Relaxed point defects in Sr2AsClO4 (Pbcm)

Each is one defect in a periodic cell, named by the atoms that it adds and removes. Nearby atoms may have rearranged, and its site needn't be the most stable one. Unless it was free, the lattice is the bulk crystal's, which may come from another functional.

One O vacancy (As8Cl8O31Sr16, charge +2), relaxed in r2SCAN:
63
Lattice="6.5701 -7.4843 0 -6.5701 -7.4843 0 0 0 -11.4947" pbc="T T T"
As 0.764 -5.583 -11.491
O 5.43 -7.713 -11.326
O -1.761 -8.066 -11.172
O 1.76 -4.246 -11.175
O 0.284 -9.623 -10.212
O -0.172 -13.114 -10.077
O -0.236 -5.747 -10.131
O 0.247 -2.045 -10.063
Cl -3.166 -9.818 -8.66
Cl 3.317 -9.696 -8.744
Cl 3.231 -6.078 -8.673
Cl -3.379 -5.927 -8.737
Sr -0.901 -7.711 -8.611
Sr 0.92 -3.993 -8.566
Sr 0.84 -11.413 -8.5
Sr 5.686 -7.704 -8.464
O -0.192 -13.237 -7.079
O 0.174 -9.473 -7.106
O -0.185 -5.786 -7.113
O 0.171 -2.043 -7.092
O 1.847 -11.764 -6.06
O -1.883 -8.033 -6.096
O 4.719 -8.046 -6.065
O 1.844 -4.306 -6.082
Sr -2.473 -5.616 -5.762
As 0.835 -13.085 -5.728
Sr -4.095 -9.382 -5.745
As -0.849 -9.333 -5.746
Sr 2.454 -9.333 -5.721
As 0.823 -5.621 -5.748
Sr 4.084 -5.61 -5.699
As -0.845 -1.892 -5.732
O -1.846 -10.67 -5.424
O -4.71 -6.922 -5.418
O 1.85 -6.926 -5.397
O -1.884 -3.193 -5.404
O -0.17 -12.958 -4.36
O 0.168 -9.184 -4.387
O -0.211 -5.467 -4.399
O 0.179 -1.748 -4.377
Sr -5.617 -7.306 -3.004
Sr -0.889 -11.016 -2.925
Cl -3.084 -8.751 -2.852
Sr 0.872 -7.239 -2.915
Cl 3.098 -5.014 -2.854
Sr -0.922 -3.545 -2.938
Cl 3.449 -8.765 -2.822
Cl -3.53 -5.001 -2.707
O -0.338 -13.165 -1.393
O 0.263 -9.24 -1.392
O 0.357 -1.921 -1.379
O -0.266 -5.446 -1.345
O -1.807 -10.677 -0.4
O 1.833 -6.867 -0.32
O -4.821 -7.041 -0.206
O -1.929 -2.967 -0.234
Sr 2.45 -9.176 -0.051
As 0.21 -13.911 0.001
Sr -3.982 -9.418 -0.026
As -0.763 -9.391 -0.042
Sr -2.464 -5.732 -0.047
Sr 3.923 -5.416 -0.004
As -0.616 -1.95 -0.005

One O vacancy (As8Cl8O31Sr16, charge +1, atomic moments summing to 0.8 μB), loosely relaxed in r2SCAN:
63
Lattice="6.5701 -7.4843 0 -6.5701 -7.4843 0 0 0 -11.4947" pbc="T T T"
As 0.423 -14.011 -11.461
Sr 4.051 -5.518 -11.488
As -0.859 -1.879 -11.462
O -1.75 -8.062 -11.168
O 1.846 -4.235 -11.189
O 4.724 -7.993 -11.144
O 0.271 -9.624 -10.189
O -0.054 -13.141 -10.065
O -0.153 -5.749 -10.147
O 0.148 -2.01 -10.1
Cl -3.227 -9.726 -8.65
Cl -3.293 -5.886 -8.711
Cl 3.27 -9.732 -8.649
Sr -0.884 -7.697 -8.627
Cl 3.228 -5.991 -8.628
Sr 0.895 -3.946 -8.606
Sr 0.845 -11.435 -8.51
Sr 5.613 -7.701 -8.538
O -0.206 -13.246 -7.078
O 0.161 -9.474 -7.104
O -0.179 -5.764 -7.122
O 0.156 -2.014 -7.104
O 1.838 -11.766 -6.068
O -1.881 -8.024 -6.077
O 4.697 -8.034 -6.06
O 1.846 -4.287 -6.081
Sr -4.11 -9.365 -5.76
Sr -2.463 -5.598 -5.763
As 0.826 -5.604 -5.756
As 0.832 -13.091 -5.738
As -0.856 -9.334 -5.741
Sr 2.446 -9.341 -5.725
Sr 4.088 -5.607 -5.713
As -0.852 -1.869 -5.738
O -1.855 -10.672 -5.433
O -4.709 -6.924 -5.446
O 1.846 -6.92 -5.421
O -1.874 -3.182 -5.411
O -0.161 -12.951 -4.36
O 0.156 -9.191 -4.378
O -0.193 -5.45 -4.397
O 0.174 -1.717 -4.385
Sr -5.602 -7.272 -2.976
Sr -0.873 -11.038 -2.887
Cl -3.164 -8.894 -2.881
Cl 3.367 -8.872 -2.862
Sr 0.892 -7.244 -2.905
Cl -3.379 -5.104 -2.857
Cl 3.174 -5.108 -2.872
Sr -0.903 -3.498 -2.897
O 0.257 -9.248 -1.38
O -0.171 -5.427 -1.376
O -0.264 -13.214 -1.323
O 0.164 -1.706 -1.324
O -1.827 -10.677 -0.383
O 1.874 -6.871 -0.345
O -4.498 -6.804 -0.323
O -1.929 -3.162 -0.278
Sr -2.358 -5.665 -0.053
Sr -4.051 -9.354 -0.028
As -0.77 -9.4 -0.028
Sr 2.49 -9.18 0.001
As 0.845 -5.563 -0.016

One Cl vacancy (As8Cl7O32Sr16, charge -1), loosely relaxed in r2SCAN:
63
Lattice="6.5701 -7.4843 0 -6.5701 -7.4843 0 0 0 -11.4947" pbc="T T T"
As 0.839 -13.097 -11.49
Sr -4.108 -9.337 -11.478
Sr -2.472 -5.601 -11.442
O -1.869 -8.034 -11.158
O 4.704 -8.031 -11.184
O 1.86 -4.288 -11.184
O 1.862 -11.778 -11.143
O -0.21 -13.228 -10.146
O 0.18 -9.5 -10.134
O -0.188 -5.758 -10.139
O 0.167 -2.014 -10.142
Sr 0.928 -11.468 -8.626
Cl -3.223 -9.858 -8.622
Cl 3.354 -9.741 -8.625
Sr -0.946 -7.697 -8.625
Sr 5.694 -7.69 -8.626
Cl 3.213 -6.053 -8.624
Sr 0.847 -3.973 -8.625
O -0.208 -13.229 -7.107
O 0.181 -9.503 -7.118
O -0.174 -5.768 -7.108
O 0.171 -2.013 -7.11
O 1.867 -11.78 -6.118
O -1.866 -8.036 -6.084
O 4.705 -8.033 -6.07
O 1.862 -4.289 -6.065
As 0.843 -13.098 -5.765
Sr 2.459 -9.353 -5.752
Sr -4.107 -9.338 -5.769
Sr -2.469 -5.604 -5.808
Sr 4.113 -5.598 -5.752
As -0.833 -9.353 -5.749
As 0.847 -5.619 -5.744
As -0.843 -1.866 -5.744
O -1.866 -10.666 -5.414
O -4.71 -6.93 -5.416
O 1.885 -6.93 -5.413
O -1.86 -3.186 -5.416
O -0.169 -12.939 -4.39
O 0.19 -9.214 -4.38
O -0.176 -5.477 -4.381
O 0.174 -1.718 -4.381
Sr -0.886 -11.004 -2.878
Cl -3.217 -8.915 -2.876
Cl 3.373 -8.888 -2.88
Sr 0.909 -7.261 -2.876
Sr -5.656 -7.246 -2.879
Cl 3.229 -5.171 -2.878
Cl -3.392 -5.132 -2.884
Sr -0.923 -3.538 -2.878
O -0.173 -12.938 -1.368
O 0.188 -9.213 -1.378
O -0.18 -5.476 -1.374
O 0.175 -1.719 -1.377
O -4.714 -6.928 -0.351
O -1.869 -10.663 -0.338
O 1.882 -6.929 -0.346
O -1.862 -3.184 -0.344
Sr 2.457 -9.354 -0.004
As -0.836 -9.349 -0.007
As 0.842 -5.618 -0.008
Sr 4.109 -5.596 -0.003
As -0.844 -1.866 -0.015

One Sr vacancy (As8Cl8O32Sr15, charge -2), relaxed in r2SCAN:
63
Lattice="6.5701 -7.4843 0 -6.5701 -7.4843 0 0 0 -11.4947" pbc="T T T"
Sr -2.483 -5.601 -11.459
Sr 4.159 -5.589 -11.476
O 1.895 -11.774 -11.392
Sr 2.417 -9.398 -11.33
O -1.937 -8.014 -11.252
O 4.671 -8.039 -11.223
O 1.863 -4.282 -11.176
O -0.203 -13.314 -10.216
O 0.174 -9.337 -10.197
O 0.175 -1.985 -10.154
O -0.149 -5.775 -10.137
Cl 3.588 -9.775 -8.625
Cl -3.32 -9.735 -8.625
Sr -0.891 -7.74 -8.626
Sr 5.761 -7.611 -8.625
Cl -3.251 -6.035 -8.625
Cl 3.203 -6.035 -8.625
Sr 0.837 -3.937 -8.625
O 0.174 -9.335 -7.054
O -0.148 -5.776 -7.113
O 0.175 -1.985 -7.096
O -0.2 -13.316 -7.033
O 1.865 -4.283 -6.076
O -1.94 -8.014 -6.001
O 4.67 -8.04 -6.028
O 1.895 -11.776 -5.856
Sr 2.417 -9.398 -5.919
Sr -4.129 -9.334 -5.751
Sr -2.483 -5.602 -5.79
As 0.866 -5.619 -5.753
Sr 4.161 -5.59 -5.774
As 0.84 -13.081 -5.736
As -0.859 -9.299 -5.724
As -0.86 -1.858 -5.744
O -1.852 -10.651 -5.428
O -4.721 -6.94 -5.408
O 1.897 -6.928 -5.436
O -1.837 -3.211 -5.448
O -0.18 -12.958 -4.354
O -0.139 -5.468 -4.386
O 0.149 -1.723 -4.374
O 0.126 -9.158 -4.338
Sr -0.862 -11.014 -2.879
Cl -3.323 -9.065 -2.877
Cl 3.273 -9.075 -2.878
Sr 0.952 -7.281 -2.878
Sr -5.673 -7.249 -2.877
Cl -3.199 -5.376 -2.877
Cl 3.263 -5.24 -2.877
Sr -0.91 -3.537 -2.877
O -0.181 -12.956 -1.4
O 0.128 -9.159 -1.42
O -0.139 -5.469 -1.37
O 0.15 -1.723 -1.381
O -1.852 -10.65 -0.33
O -4.721 -6.938 -0.344
O 1.897 -6.928 -0.32
O -1.837 -3.211 -0.307
As 0.839 -13.079 -0.018
Sr -4.128 -9.333 -0.004
As -0.856 -9.3 -0.034
As 0.866 -5.619 -0.003
As -0.86 -1.857 -0.01

One Sr vacancy (As8Cl8O32Sr15, charge -1, atomic moments summing to 0.8 μB), relaxed in r2SCAN:
63
Lattice="6.5701 -7.4843 0 -6.5701 -7.4843 0 0 0 -11.4947" pbc="T T T"
Sr -2.46 -5.606 -11.474
Sr 4.135 -5.585 -11.482
O 1.892 -11.777 -11.383
Sr 2.414 -9.378 -11.365
O -1.934 -8.018 -11.245
O 4.686 -8.033 -11.202
O 1.863 -4.284 -11.164
O -0.195 -13.322 -10.214
O 0.184 -9.341 -10.2
O 0.18 -1.991 -10.151
O -0.158 -5.773 -10.136
Cl 3.565 -9.831 -8.626
Cl -3.313 -9.71 -8.625
Sr -0.867 -7.739 -8.625
Sr 5.76 -7.639 -8.627
Cl 3.199 -6.085 -8.625
Cl -3.268 -6.004 -8.624
Sr 0.848 -3.945 -8.625
O -0.158 -5.774 -7.114
O 0.182 -1.989 -7.102
O -0.193 -13.326 -7.034
O 0.185 -9.343 -7.05
O 4.686 -8.032 -6.056
O 1.863 -4.285 -6.087
O -1.934 -8.02 -6.005
O 1.892 -11.778 -5.864
Sr 2.413 -9.379 -5.884
Sr -2.459 -5.608 -5.772
As 0.859 -5.616 -5.756
Sr 4.135 -5.586 -5.766
As -0.854 -1.86 -5.753
As 0.842 -13.086 -5.724
Sr -4.121 -9.351 -5.744
As -0.852 -9.304 -5.722
O -1.846 -3.201 -5.456
O -1.847 -10.657 -5.434
O -4.716 -6.94 -5.41
O 1.89 -6.923 -5.433
O -0.186 -12.962 -4.357
O -0.146 -5.458 -4.388
O 0.148 -1.716 -4.381
O 0.132 -9.164 -4.337
Sr -0.874 -11.001 -2.878
Cl 3.284 -9.058 -2.88
Cl -3.308 -9.037 -2.878
Sr -5.683 -7.264 -2.876
Sr 0.94 -7.273 -2.878
Cl -3.239 -5.34 -2.875
Cl 3.258 -5.225 -2.876
Sr -0.906 -3.532 -2.877
O -0.186 -12.96 -1.395
O 0.132 -9.162 -1.419
O -0.146 -5.458 -1.366
O 0.151 -1.719 -1.377
O -1.846 -10.655 -0.323
O -4.717 -6.939 -0.341
O 1.891 -6.922 -0.323
O -1.846 -3.202 -0.303
As 0.842 -13.084 -0.029
Sr -4.12 -9.349 -0.012
As -0.852 -9.302 -0.034
As 0.86 -5.615 0
As -0.854 -1.86 -0.006

One As vacancy (As7Cl8O32Sr16, charge -5), loosely relaxed in r2SCAN:
63
Lattice="6.5701 -7.4843 0 -6.5701 -7.4843 0 0 0 -11.4947" pbc="T T T"
Sr 2.517 -9.427 -11.464
As -0.789 -9.304 -11.489
O 4.728 -8.127 -11.171
O 1.85 -4.284 -11.161
O -1.76 -7.974 -11.106
O 2.079 -11.538 -10.981
O 0.221 -9.428 -10.123
O -0.121 -5.75 -10.102
O 0.195 -2.058 -10.115
O -0.838 -13.097 -9.709
Sr 0.829 -11.699 -9.064
Sr -0.815 -7.677 -8.668
Sr 5.62 -7.602 -8.713
Sr 0.919 -3.946 -8.659
Cl -3.223 -9.794 -8.558
Cl 3.499 -9.824 -8.53
Cl -3.279 -6.152 -8.513
Cl 2.827 -6.327 -8.426
O -0.102 -13.336 -7.067
O 0.207 -9.475 -7.127
O -0.174 -5.731 -7.099
O 0.209 -1.992 -7.091
O 1.962 -11.785 -6.056
O 1.862 -4.28 -6.08
O -1.816 -8.031 -6.035
O 4.714 -8.034 -5.987
As 0.929 -13.099 -5.751
As -0.803 -9.369 -5.763
Sr 2.465 -9.387 -5.832
As 0.866 -5.611 -5.75
Sr 4.189 -5.613 -5.751
Sr -4.104 -9.323 -5.667
Sr -2.427 -5.615 -5.749
As -0.807 -1.859 -5.732
O -1.85 -10.681 -5.512
O -1.818 -3.198 -5.46
O -4.606 -6.926 -5.441
O 1.864 -6.941 -5.42
O -0.1 -12.862 -4.432
O 0.214 -9.236 -4.405
O -0.171 -5.493 -4.4
O 0.205 -1.752 -4.37
Cl 2.829 -4.903 -3.073
Cl -3.069 -8.886 -2.968
Cl -3.282 -5.067 -2.983
Cl 3.349 -8.915 -2.941
Sr -0.952 -11.107 -2.786
Sr 0.918 -7.278 -2.842
Sr -0.81 -3.55 -2.827
Sr -5.742 -7.014 -2.435
O -0.838 -13.095 -1.789
O 0.193 -9.164 -1.383
O -0.125 -5.483 -1.393
O 0.221 -1.798 -1.375
O -4.486 -7.166 -0.521
O -1.761 -3.25 -0.392
O -1.84 -10.585 -0.327
O 1.853 -6.94 -0.339
Sr -4.054 -9.281 -0.037
Sr -2.898 -5.612 0
As 0.852 -5.614 -0.002
Sr 4.324 -5.612 -0.001
As -0.788 -1.921 -0.008

One As vacancy (As7Cl8O32Sr16, charge -4, atomic moments summing to 0.8 μB), loosely relaxed in r2SCAN:
63
Lattice="6.5701 -7.4843 0 -6.5701 -7.4843 0 0 0 -11.4947" pbc="T T T"
Sr 2.495 -9.426 -11.477
O 4.7 -8.121 -11.163
O 1.852 -4.279 -11.166
O -1.781 -7.991 -11.119
O 2.092 -11.63 -10.983
O 0.21 -9.459 -10.137
O -0.13 -5.753 -10.111
O 0.195 -2.037 -10.121
O -0.737 -13.097 -9.773
Sr 0.837 -11.676 -8.978
Sr -0.814 -7.691 -8.657
Sr 5.621 -7.604 -8.705
Cl -3.215 -9.799 -8.577
Cl 3.458 -9.845 -8.569
Sr 0.913 -3.947 -8.649
Cl 2.886 -6.283 -8.463
Cl -3.287 -6.156 -8.532
O -0.121 -13.316 -7.074
O 0.197 -9.492 -7.125
O -0.173 -5.74 -7.102
O 0.204 -1.988 -7.097
O 1.939 -11.786 -6.059
O 1.858 -4.281 -6.076
O -1.82 -8.035 -6.035
O 4.706 -8.032 -6.009
As -0.808 -9.374 -5.758
Sr 2.463 -9.385 -5.826
Sr 4.168 -5.613 -5.751
As 0.909 -13.1 -5.749
Sr -4.106 -9.326 -5.674
Sr -2.435 -5.614 -5.747
As 0.859 -5.612 -5.749
As -0.815 -1.853 -5.74
O -1.857 -10.681 -5.49
O -1.823 -3.194 -5.461
O -4.627 -6.926 -5.437
O 1.86 -6.941 -5.42
O -0.123 -12.887 -4.425
O 0.21 -9.24 -4.399
O -0.172 -5.485 -4.395
O 0.194 -1.735 -4.374
Cl -3.291 -5.066 -2.964
Cl 2.888 -4.941 -3.035
Cl -3.112 -8.864 -2.929
Cl 3.356 -8.909 -2.921
Sr -0.945 -11.107 -2.794
Sr 0.914 -7.279 -2.85
Sr -0.812 -3.536 -2.84
Sr -5.731 -7.037 -2.523
O -0.729 -13.096 -1.724
O 0.192 -9.187 -1.379
O -0.134 -5.479 -1.385
O 0.217 -1.769 -1.363
O -4.482 -7.073 -0.513
O -1.778 -3.233 -0.38
O -1.873 -10.59 -0.339
O 1.856 -6.944 -0.335
Sr -4.075 -9.28 -0.02
As -0.808 -9.323 -0.002
Sr -2.743 -5.611 -0.001
As 0.857 -5.613 -0.002
Sr 4.313 -5.613 -0.003
As -0.802 -1.901 -0.004

One interstitial O atom (As8Cl8O33Sr16, charge -2), loosely relaxed in r2SCAN:
65
Lattice="6.5701 -7.4843 0 -6.5701 -7.4843 0 0 0 -11.4947" pbc="T T T"
Sr 2.383 -9.464 -11.466
As -0.901 -9.347 -11.472
As 0.862 -5.603 -11.467
Sr 4.133 -5.578 -11.454
As -0.949 -1.927 -11.466
Sr -4.236 -9.073 -11.374
As 0.85 -13.402 -11.278
O 4.621 -8.087 -11.113
O -1.854 -7.991 -11.122
O 1.875 -4.284 -11.144
O 1.848 -11.968 -10.988
O -5.534 -7.327 -10.224
O -0.464 -12.877 -10.113
O 0.132 -9.499 -10.121
O -0.137 -5.781 -10.1
O -0.097 -2.348 -10.072
Sr 0.857 -11.472 -8.67
Sr 5.775 -7.608 -8.732
Cl -3.199 -9.764 -8.56
Cl 3.242 -9.688 -8.589
Sr -0.856 -7.693 -8.605
Sr 0.92 -3.979 -8.602
Cl 3.159 -6.059 -8.538
Cl -3.104 -5.884 -8.522
O -0.162 -13.227 -7.06
O 0.186 -9.486 -7.063
O -0.115 -5.775 -7.064
O 0.219 -1.979 -7.097
O 1.889 -11.756 -6.043
O -1.829 -8.029 -5.988
O 4.724 -8.017 -6.004
O 1.888 -4.282 -5.994
As 0.875 -13.073 -5.723
As -0.82 -9.364 -5.694
Sr 2.483 -9.361 -5.737
Sr -4.094 -9.334 -5.716
Sr -2.417 -5.597 -5.725
As 0.885 -5.616 -5.696
Sr 4.15 -5.613 -5.74
As -0.809 -1.844 -5.75
O -1.814 -3.183 -5.464
O -1.845 -10.686 -5.419
O -4.681 -6.915 -5.428
O 1.891 -6.941 -5.373
O -0.133 -12.916 -4.354
O 0.196 -1.724 -4.374
O 0.19 -9.244 -4.325
O -0.141 -5.47 -4.342
Cl -3.299 -5.013 -3.021
Cl -3.223 -8.991 -2.896
Cl 3.324 -8.898 -2.881
Cl 3.245 -5.222 -2.886
Sr -0.858 -3.49 -2.852
Sr 0.896 -7.277 -2.815
Sr -5.656 -7.218 -2.821
Sr -0.85 -11.102 -2.743
O 0.145 -9.214 -1.33
O -0.148 -5.435 -1.343
O 0.129 -1.703 -1.28
O -0.216 -13.153 -1.201
O -4.466 -6.737 -0.828
O -1.991 -3.178 -0.473
O -1.951 -10.61 -0.358
O 1.836 -6.957 -0.31
Sr -2.506 -5.58 -0.037

One interstitial O atom (As8Cl8O33Sr16, charge -1, atomic moments summing to 0.9 μB), loosely relaxed in r2SCAN:
65
Lattice="6.5701 -7.4843 0 -6.5701 -7.4843 0 0 0 -11.4947" pbc="T T T"
Sr 2.405 -9.412 -11.463
As -0.885 -9.339 -11.469
As 0.86 -5.607 -11.465
Sr 4.114 -5.578 -11.454
As -0.912 -1.913 -11.466
Sr -4.178 -9.251 -11.436
Sr -2.451 -5.564 -11.444
As 0.804 -13.246 -11.308
O 4.679 -8.056 -11.118
O -1.87 -8.002 -11.124
O 1.877 -4.288 -11.147
O 1.858 -11.903 -11.029
O -5.438 -7.276 -10.439
O -0.434 -12.879 -10.09
O 0.143 -9.49 -10.115
O -0.137 -5.777 -10.094
O -0.018 -2.277 -10.077
Sr 5.793 -7.633 -8.718
Sr 0.876 -11.422 -8.618
Cl -3.233 -9.745 -8.58
Cl 3.284 -9.689 -8.6
Sr -0.88 -7.697 -8.589
Cl 3.199 -6.057 -8.562
Sr 0.916 -3.99 -8.581
Cl -3.166 -5.886 -8.517
O -0.142 -13.244 -7.082
O 0.177 -9.486 -7.064
O -0.138 -5.784 -7.058
O 0.203 -1.996 -7.1
O 1.875 -11.76 -6.015
O -1.854 -8.038 -6.002
O 4.72 -8.024 -6.038
O 1.876 -4.292 -6.009
As -0.828 -1.858 -5.753
As 0.864 -13.086 -5.719
Sr -4.106 -9.351 -5.716
As -0.834 -9.361 -5.698
Sr 2.472 -9.351 -5.738
Sr -2.434 -5.61 -5.699
As 0.867 -5.619 -5.695
Sr 4.136 -5.618 -5.746
O -1.839 -3.189 -5.45
O -1.848 -10.689 -5.409
O -4.694 -6.926 -5.405
O 1.88 -6.939 -5.367
O -0.161 -12.941 -4.361
O 0.171 -1.724 -4.374
O 0.175 -9.225 -4.331
O -0.153 -5.465 -4.338
Cl -3.263 -9.002 -2.877
Cl 3.318 -8.941 -2.868
Sr -5.71 -7.262 -2.858
Cl 3.259 -5.236 -2.868
Cl -3.31 -5.144 -2.91
Sr -0.891 -3.508 -2.855
Sr -0.873 -11.062 -2.789
Sr 0.897 -7.27 -2.824
O 0.149 -9.202 -1.33
O -0.162 -5.439 -1.327
O 0.15 -1.716 -1.297
O -0.189 -13.082 -1.236
O -4.474 -6.764 -0.755
O -1.962 -3.171 -0.425
O -1.928 -10.619 -0.342
O 1.853 -6.944 -0.304

One interstitial Cl atom (As8Cl9O32Sr16, charge +1), loosely relaxed in r2SCAN:
65
Lattice="6.5701 -7.4843 0 -6.5701 -7.4843 0 0 0 -11.4947" pbc="T T T"
As 0.849 -13.108 -11.482
As -0.834 -1.871 -11.477
O 1.863 -11.788 -11.161
O -1.847 -8.041 -11.162
O 1.857 -4.29 -11.181
O 4.7 -8.054 -11.142
O -0.158 -13.271 -10.114
O 0.188 -9.501 -10.135
O -0.187 -5.744 -10.147
O 0.193 -2.007 -10.12
Sr 0.738 -11.403 -8.608
Cl -3.19 -10.107 -8.612
Cl 3.327 -9.857 -8.608
Cl -3.588 -7.763 -8.614
Sr -0.599 -7.662 -8.61
Sr 5.647 -7.708 -8.609
Cl 3.209 -6.007 -8.608
Cl -3.253 -5.518 -8.609
Sr 0.767 -3.954 -8.608
O -0.156 -13.273 -7.104
O 0.192 -9.498 -7.081
O -0.187 -5.749 -7.07
O 0.19 -2.006 -7.098
O 4.696 -8.054 -6.073
O -1.857 -8.045 -6.072
O 1.861 -11.788 -6.048
O 1.852 -4.288 -6.038
As 0.846 -13.109 -5.733
Sr -4.119 -9.382 -5.657
As -0.837 -9.353 -5.724
Sr 2.469 -9.387 -5.699
As 0.846 -5.611 -5.715
Sr 4.113 -5.636 -5.71
As -0.836 -1.87 -5.741
Sr -2.44 -5.64 -5.598
O -1.848 -10.684 -5.431
O -4.693 -6.938 -5.415
O 1.857 -6.942 -5.428
O -1.833 -3.207 -5.423
O -0.179 -12.967 -4.378
O 0.172 -9.207 -4.362
O 0.171 -1.708 -4.373
O -0.164 -5.477 -4.348
Sr -0.874 -11.025 -2.863
Cl -3.181 -8.871 -2.864
Cl 3.388 -8.9 -2.861
Sr -5.693 -7.257 -2.861
Sr 0.922 -7.279 -2.861
Cl -3.392 -5.113 -2.86
Cl 3.203 -5.147 -2.861
Sr -0.875 -3.505 -2.862
O 0.184 -9.22 -1.361
O -0.161 -5.477 -1.376
O -0.173 -12.964 -1.344
O 0.174 -1.709 -1.35
O -1.849 -10.683 -0.296
O -4.691 -6.938 -0.303
O 1.854 -6.946 -0.287
O -1.831 -3.207 -0.299
Sr -4.115 -9.383 -0.07
Sr -2.438 -5.639 -0.126
As -0.833 -9.356 -0.003
Sr 2.472 -9.389 -0.022
As 0.847 -5.61 -0.008
Sr 4.114 -5.637 -0.013

One interstitial Cl atom (As8Cl9O32Sr16, charge -1), loosely relaxed in r2SCAN:
65
Lattice="6.5701 -7.4843 0 -6.5701 -7.4843 0 0 0 -11.4947" pbc="T T T"
As -0.853 -9.342 -11.491
Sr 2.473 -9.33 -11.492
Sr -2.397 -5.603 -11.477
Sr 4.166 -5.571 -11.459
Sr -4.117 -9.301 -11.324
O 4.76 -8.024 -11.195
O 1.892 -4.297 -11.175
O 1.931 -11.777 -11.143
O -1.883 -8.037 -11.127
O -0.169 -13.178 -10.177
O -0.026 -5.942 -10.177
O 0.169 -9.519 -10.146
O 0.146 -2.099 -10.126
Sr 0.985 -11.449 -8.622
Cl -2.914 -10.237 -8.621
Cl 3.05 -9.323 -8.623
Sr -0.985 -7.73 -8.622
Sr 5.808 -7.674 -8.622
Cl -4.331 -7.322 -8.626
Cl 3.289 -6.055 -8.622
Cl -2.302 -4.836 -8.621
Sr 0.818 -4.074 -8.62
O -0.167 -13.179 -7.067
O 0.169 -9.519 -7.099
O -0.024 -5.946 -7.067
O 0.147 -2.098 -7.117
O 1.933 -11.776 -6.1
O -1.883 -8.038 -6.117
O 1.892 -4.298 -6.068
O 4.76 -8.023 -6.05
Sr -4.117 -9.303 -5.916
As -0.853 -9.342 -5.753
Sr 2.474 -9.33 -5.753
Sr -2.395 -5.603 -5.764
Sr 4.167 -5.571 -5.785
As 0.881 -13.059 -5.729
As 0.938 -5.652 -5.709
As -0.828 -1.884 -5.739
O -1.872 -10.642 -5.378
O -4.689 -6.897 -5.363
O -1.859 -3.183 -5.376
O 1.99 -6.92 -5.304
O -0.115 -12.869 -4.36
O 0.16 -9.145 -4.394
O -0.117 -5.47 -4.379
O 0.212 -1.723 -4.398
Sr -0.923 -10.953 -2.874
Cl -3.266 -8.966 -2.875
Cl 3.337 -9.003 -2.874
Sr -5.633 -7.254 -2.874
Sr 0.962 -7.261 -2.874
Cl -3.243 -5.231 -2.873
Cl 3.314 -5.223 -2.874
Sr -0.833 -3.526 -2.874
O -0.117 -12.869 -1.39
O 0.159 -9.146 -1.355
O -0.117 -5.47 -1.37
O 0.211 -1.724 -1.35
O -1.873 -10.642 -0.37
O -4.692 -6.898 -0.388
O 1.989 -6.921 -0.442
O -1.86 -3.184 -0.371
As 0.879 -13.06 -0.022
As 0.937 -5.651 -0.039
As -0.829 -1.885 -0.01

One interstitial Sr atom (As8Cl8O32Sr17, charge +2), loosely relaxed in r2SCAN:
65
Lattice="6.5701 -7.4843 0 -6.5701 -7.4843 0 0 0 -11.4947" pbc="T T T"
As -0.888 -9.299 -11.474
As 0.812 -5.692 -11.433
O 1.769 -11.742 -11.22
O -1.988 -8.031 -11.187
O 4.628 -8.048 -11.213
O 1.753 -4.317 -11.157
O -0.219 -13.246 -10.177
O 0.115 -1.984 -10.176
O 0.121 -9.308 -10.077
O -0.106 -5.966 -10.008
Sr -1.619 -7.755 -8.652
Cl -3.449 -5.702 -8.652
Cl 3.524 -5.629 -8.663
Sr 0.725 -11.419 -8.649
Cl -3.524 -9.758 -8.636
Cl 3.269 -9.672 -8.632
Sr 5.747 -7.664 -8.649
Sr 0.648 -3.862 -8.65
Sr 1.448 -7.553 -8.54
O 0.111 -9.322 -7.194
O -0.196 -5.882 -7.243
O -0.217 -13.242 -7.119
O 0.119 -1.981 -7.112
O 1.784 -11.746 -6.087
O 4.627 -8.053 -6.056
O -1.986 -8.029 -6.097
O 1.767 -4.317 -6.123
O 1.872 -7.019 -5.862
As 0.807 -5.683 -5.863
As 0.795 -13.085 -5.758
As -0.885 -9.289 -5.789
Sr -4.179 -9.394 -5.693
Sr -2.523 -5.614 -5.706
Sr 4.109 -5.611 -5.715
As -0.884 -1.853 -5.743
O -1.836 -10.661 -5.508
Sr 2.469 -9.475 -5.549
O -4.742 -6.914 -5.456
O -1.841 -3.225 -5.42
O -0.154 -5.623 -4.463
O -0.214 -12.937 -4.393
O 0.132 -9.137 -4.43
O 0.138 -1.706 -4.388
Sr -0.941 -10.984 -2.896
Cl -3.205 -8.879 -2.888
Cl 3.389 -8.792 -2.884
Sr -5.708 -7.249 -2.901
Cl 3.063 -5.112 -2.922
Cl -3.402 -5.046 -2.908
Sr -0.817 -3.562 -2.892
Sr 0.832 -7.287 -2.841
O -0.224 -12.945 -1.412
O 0.128 -1.705 -1.402
O 0.118 -9.166 -1.347
O -0.218 -5.584 -1.291
O -4.747 -6.912 -0.356
O -1.859 -3.219 -0.362
O -1.844 -10.67 -0.245
Sr 2.457 -9.455 -0.19
O 1.881 -6.996 -0.16
Sr -4.187 -9.395 -0.088
Sr -2.543 -5.614 -0.103
Sr 4.1 -5.622 -0.111
As 0.786 -13.088 -0.046
As -0.894 -1.853 -0.047
